Relaxed surfaces of Li2Pd3Sn2 (R3m)

Miller indices refer to the conventional cell with roughly a = 4.4 Å, c = 21.6 Å. A slab's termination, or an adsorbate's site, needn't be the most stable one. Unless it was free, the lattice is the bulk crystal's, which may come from another functional.

A (11-20) slab with O added as an adsorbate (8 Li, 1 O, 12 Pd and 8 Sn atoms), relaxed in RPBE with the first 14 atoms held:
29
Lattice="7.6947 0 0 -2.6357 7.3414 0 0 0 21.0351" pbc="T T F"
Sn 5.078 1.806 5.78
Li 2.334 3.615 5.784
Sn -0.237 5.527 5.935
Li 5.008 7.316 5.899
Pd 4.993 4.487 5.994
Pd 2.565 0.853 6.112
Pd 2.331 6.44 6.053
Pd 6.21 0.874 8.118
Pd 3.746 2.723 8.106
Li 6.368 3.645 8.132
Pd 1.205 4.558 8.067
Sn 1.111 1.769 8.196
Sn 3.79 5.516 8.155
Li 0.986 7.26 8.244
Li 2.27 3.602 10.321
Li 7.658 0.019 10.363
Pd 2.568 0.936 10.437
Sn 5.173 1.83 10.377
Pd 4.875 4.514 10.375
Sn -0.304 5.565 10.399
Pd 2.419 6.364 10.457
Pd 3.771 2.69 12.499
Pd 6.312 0.82 12.568
Sn 1.173 1.664 12.646
O -0.25 5.384 12.577
Pd 1.516 4.29 12.658
Sn 3.9 5.466 12.736
Li -1.238 3.826 12.828
Li 0.78 6.944 12.828

A (11-20) slab with O added as an adsorbate (8 Li, 1 O, 12 Pd and 8 Sn atoms), relaxed in RPBE with the first 14 atoms held:
29
Lattice="7.6947 0 0 -2.6357 7.3414 0 0 0 21.0351" pbc="T T F"
Sn 5.078 1.806 5.78
Li 2.334 3.615 5.784
Sn -0.237 5.527 5.935
Li 5.008 7.316 5.899
Pd 4.993 4.487 5.994
Pd 2.565 0.853 6.112
Pd 2.331 6.44 6.053
Pd 6.21 0.874 8.118
Pd 3.746 2.723 8.106
Li 6.368 3.645 8.132
Pd 1.205 4.558 8.067
Sn 1.111 1.769 8.196
Sn 3.79 5.516 8.155
Li 0.986 7.26 8.244
Sn 5.08 1.844 10.349
Li 2.324 3.568 10.293
Sn -0.239 5.437 10.313
Pd 2.506 0.861 10.421
Pd 2.374 6.403 10.437
Li 5.01 7.302 10.384
Pd 4.867 4.527 10.45
Pd 1.232 4.49 12.375
Sn 0.959 1.806 12.541
Pd 3.745 2.775 12.534
Pd 6.184 0.81 12.55
Li 6.306 3.683 12.656
Sn 3.734 5.488 12.737
Li 0.889 7.219 13.056
O 2.575 1.303 13.655

A (11-20) slab with OH added as an adsorbate (1 H, 8 Li, 1 O, 12 Pd and 8 Sn atoms), relaxed in RPBE with the first 14 atoms held:
30
Lattice="7.6947 0 0 -2.6357 7.3414 0 0 0 21.0351" pbc="T T F"
Sn 5.078 1.806 5.78
Li 2.334 3.615 5.784
Sn -0.237 5.527 5.935
Li 5.008 7.316 5.899
Pd 4.993 4.487 5.994
Pd 2.565 0.853 6.112
Pd 2.331 6.44 6.053
Pd 6.21 0.874 8.118
Pd 3.746 2.723 8.106
Li 6.368 3.645 8.132
Pd 1.205 4.558 8.067
Sn 1.111 1.769 8.196
Sn 3.79 5.516 8.155
Li 0.986 7.26 8.244
Li 2.294 3.604 10.294
Sn -0.209 5.412 10.274
Sn 5.086 1.869 10.375
Pd 4.906 4.561 10.434
Pd 2.385 6.415 10.406
Li 5.018 7.319 10.409
Pd 2.525 0.84 10.493
Sn 0.971 1.91 12.469
Pd 3.589 2.802 12.451
Pd 1.202 4.553 12.489
Pd 6.178 0.909 12.574
Sn 3.674 5.542 12.705
Li -1.406 4.125 13.076
Li 0.372 7.045 13.077
O -0.412 5.532 13.897
H -0.14 5.343 14.809

A (11-20) slab with OH added as an adsorbate (1 H, 8 Li, 1 O, 12 Pd and 8 Sn atoms), relaxed in RPBE with the first 14 atoms held:
30
Lattice="7.6947 0 0 -2.6357 7.3414 0 0 0 21.0351" pbc="T T F"
Sn 5.078 1.806 5.78
Li 2.334 3.615 5.784
Sn -0.237 5.527 5.935
Li 5.008 7.316 5.899
Pd 4.993 4.487 5.994
Pd 2.565 0.853 6.112
Pd 2.331 6.44 6.053
Pd 6.21 0.874 8.118
Pd 3.746 2.723 8.106
Li 6.368 3.645 8.132
Pd 1.205 4.558 8.067
Sn 1.111 1.769 8.196
Sn 3.79 5.516 8.155
Li 0.986 7.26 8.244
Sn 5.087 1.843 10.343
Li 2.32 3.571 10.288
Pd 4.923 4.557 10.409
Sn -0.205 5.453 10.357
Pd 2.403 6.389 10.442
Li 5.034 7.325 10.402
Pd 2.529 0.867 10.49
Pd 3.698 2.81 12.444
Pd 1.275 4.447 12.424
Pd 6.188 0.85 12.542
Sn 1.046 1.746 12.627
Li 6.345 3.674 12.683
Sn 3.753 5.511 12.725
Li 0.789 7.161 13.067
O 2.048 0.497 14.116
H 2.044 0.896 15

A (11-20) slab (8 Li, 12 Pd and 8 Sn atoms), relaxed in RPBE with the first 14 atoms held:
28
Lattice="7.6947 0 0 -2.6357 7.3414 0 0 0 21.0351" pbc="T T F"
Sn 5.078 1.806 5.78
Li 2.334 3.615 5.784
Sn -0.237 5.527 5.935
Li 5.008 7.316 5.899
Pd 4.993 4.487 5.994
Pd 2.565 0.853 6.112
Pd 2.331 6.44 6.053
Pd 6.21 0.874 8.118
Pd 3.746 2.723 8.106
Li 6.368 3.645 8.132
Pd 1.205 4.558 8.067
Sn 1.111 1.769 8.196
Sn 3.79 5.516 8.155
Li 0.986 7.26 8.244
Li 2.301 3.594 10.293
Sn -0.208 5.444 10.334
Sn 5.109 1.852 10.377
Pd 4.89 4.552 10.423
Pd 2.427 6.405 10.427
Li 5.048 7.325 10.401
Pd 2.523 0.894 10.467
Pd 1.243 4.533 12.425
Pd 6.306 0.822 12.546
Pd 3.647 2.774 12.483
Sn 1.073 1.865 12.595
Li 6.328 3.651 12.636
Sn 3.756 5.482 12.754
Li 1.004 7.285 12.75
